Relaxed surfaces of CsLaMnSe3 (Cmcm)

Miller indices refer to the conventional cell with roughly a = 4.4 Å, b = 16.1 Å, c = 11.7 Å. A slab's termination, or an adsorbate's site, needn't be the most stable one. Unless it was free, the lattice is the bulk crystal's, which may come from another functional.

A (010) slab with N added as an adsorbate (8 Cs, 8 La, 8 Mn, 1 N and 24 Se atoms, net moment 3 μB), relaxed in RPBE with the first 24 atoms held:
49
Lattice="8.9275 0 0 0 11.8484 0 0 0 33.2017" pbc="T T F"
Cs 0.001 2.962 7.395
Cs 4.465 2.962 7.395
Se 2.234 0.878 9.285
Se 6.697 0.878 9.285
Se 2.234 5.046 9.285
Se 6.697 5.046 9.285
Se 0.002 8.886 10.333
Se 4.465 8.886 10.333
Mn 2.233 2.962 10.716
Mn 6.697 2.962 10.716
La 0.002 5.973 11.18
La 4.465 5.973 11.18
La 0.002 11.8 11.18
La 4.465 11.8 11.18
Mn 2.233 8.886 11.704
Mn 6.697 8.886 11.704
Se 0.002 2.962 12.076
Se 4.465 2.962 12.076
Se 2.233 6.755 13.067
Se 6.697 6.755 13.067
Se 2.233 11.017 13.067
Se 6.697 11.017 13.067
Cs 2.232 2.962 15.289
Cs 6.696 2.962 15.289
Cs 4.431 8.864 15.433
Cs 0.017 8.845 15.492
Se 4.462 0.959 17.644
Se 4.525 5.033 17.605
Se 8.894 5.067 17.729
Se 0.016 0.886 17.763
Se 2.218 8.589 18.612
Se 6.649 8.878 18.655
Mn 4.51 3.009 18.796
Mn 8.549 2.989 19.074
La 6.703 5.97 19.641
La 6.695 11.797 19.582
N 3.183 3.049 19.676
La 2.16 5.447 19.802
La 2.147 0.71 19.898
Mn 4.31 8.85 19.982
Mn 0.096 8.863 19.958
Se 6.333 2.955 20.314
Se 0.792 3.036 21.26
Se 4.378 11 21.386
Se 8.918 10.951 21.416
Se 4.428 6.764 21.473
Se 8.887 6.839 21.489
Cs 2.203 8.889 23.331
Cs 6.642 8.936 23.309

A (010) slab (8 Cs, 8 La, 8 Mn and 24 Se atoms), relaxed in RPBE with the first 24 atoms held:
48
Lattice="8.9275 0 0 0 11.8484 0 0 0 33.2017" pbc="T T F"
Cs 0.001 2.962 7.395
Cs 4.465 2.962 7.395
Se 2.234 0.878 9.285
Se 6.697 0.878 9.285
Se 2.234 5.046 9.285
Se 6.697 5.046 9.285
Se 0.002 8.886 10.333
Se 4.465 8.886 10.333
Mn 2.233 2.962 10.716
Mn 6.697 2.962 10.716
La 0.002 5.973 11.18
La 4.465 5.973 11.18
La 0.002 11.8 11.18
La 4.465 11.8 11.18
Mn 2.233 8.886 11.704
Mn 6.697 8.886 11.704
Se 0.002 2.962 12.076
Se 4.465 2.962 12.076
Se 2.233 6.755 13.067
Se 6.697 6.755 13.067
Se 2.233 11.017 13.067
Se 6.697 11.017 13.067
Cs 2.232 2.962 15.289
Cs 6.696 2.962 15.289
Cs 0 8.886 15.409
Cs 4.464 8.891 15.408
Se 4.449 0.83 17.63
Se 8.912 0.833 17.633
Se 4.45 5.1 17.627
Se 8.913 5.096 17.63
Se 2.218 8.89 18.623
Se 6.682 8.89 18.623
Mn 4.448 2.965 18.988
Mn 8.913 2.965 18.997
La 2.217 0.053 19.518
La 6.68 0.053 19.518
La 2.218 5.878 19.515
La 6.682 5.879 19.515
Mn 4.45 8.889 19.981
Mn 8.915 8.89 19.979
Se 2.218 2.966 20.362
Se 6.676 2.966 20.36
Se 4.45 6.804 21.409
Se 8.913 6.804 21.408
Se 4.449 10.974 21.411
Se 8.912 10.973 21.411
Cs 2.218 8.886 23.298
Cs 6.681 8.888 23.296
